Crystal record: Ba2Sr3Au2O8 (Fmm2)

Ba2Sr3Au2O8 was built from Ba5Au2O8 (I4/mmm; itself a constructed crystal) by replacing 60% of the Ba by Sr in an ordered pattern.

VASP relaxed the cell in HSE06, with PBE PAW potentials (O, Sr_sv, Ba_sv_GW, Au), a 520 eV cutoff, Gaussian smearing of 0.02 eV, 25% exact exchange screened at 0.2 1/Å, and energies, forces and stresses corrected to twice the k-points along each axis by r2SCAN's change. A copy was also relaxed with r2SCAN (VASP) and the machine-learned potential SevenNet-l3i5+D3(BJ).

Computing times, on virtual CPUs of a shared Intel Xeon server
Method | k-points | One run
HSE06 (VASP) | 3×3×3 | 16 min on 16 CPUs
r2SCAN (VASP) | 5×5×5 | 4.9 min on 4 CPUs
rMGGAC (VASP) | 5×5×5 | 3.9 min on 12 CPUs
r2SCAN+D3(BJ) (VASP) | 5×5×5 | 5.1 min on 4 CPUs
M06 (VASP) | 3×3×3 | 42 min on 16 CPUs
SevenNet-l3i5+D3(BJ) | n/a | 1 s on 1 CPU
One run is the wall time to compute the 15-atom cell from scratch, at fixed geometry with those k-points, plus any analysis of its bands, orbitals and charges, which differs between methods. Semilocal runs correct the energies, forces and stresses of HSE06 (VASP) for a coarse k-mesh, and a single run's time leaves them out.

The HSE06 k-mesh is coarse, which can put its gap about 0.05 eV off.

The crystal is orthorhombic (Fmm2). Its primitive cell in fractional coordinates:
a, b, c = 6.899, 6.899, 6.849 Å; α, β, γ = 103.72°, 103.72°, 121.94°
O 0.5113 0.246 0.26
O 0.5023 0.7704 0.7432
O 0.2409 0.9728 0.7432
O 0.7486 0.0139 0.26
O 0.9728 0.2409 0.7432
O 0.0139 0.7486 0.26
O 0.246 0.5113 0.26
O 0.7704 0.5023 0.7432
Ba 0.9973 0.9973 0.9946
Ba 0.279 0.279 0.558
Sr 0.7164 0.7164 0.4328
Sr 0.2759 0.7242 0.0001
Sr 0.7242 0.2759 0.0001
Au 0.7504 0.2504 0.5009
Au 0.2504 0.7504 0.5009

At 0 K, SevenNet-l3i5+D3(BJ) finds no imaginary vibration at the zone centre.

Property | Method and value
Band gap (eV) | HSE06 gives 2.99, r2SCAN gives 1.72
Formation energy (eV/atom) | HSE06 gives −1.990, r2SCAN gives −2.206, SevenNet-l3i5+D3(BJ) gives −2.030
Volume per atom (Å³) | HSE06 gives 16.09, r2SCAN gives 16.14, SevenNet-l3i5+D3(BJ) gives 16.27
Bulk modulus (GPa) | SevenNet-l3i5+D3(BJ) gives 85

In HSE06 the gap is direct.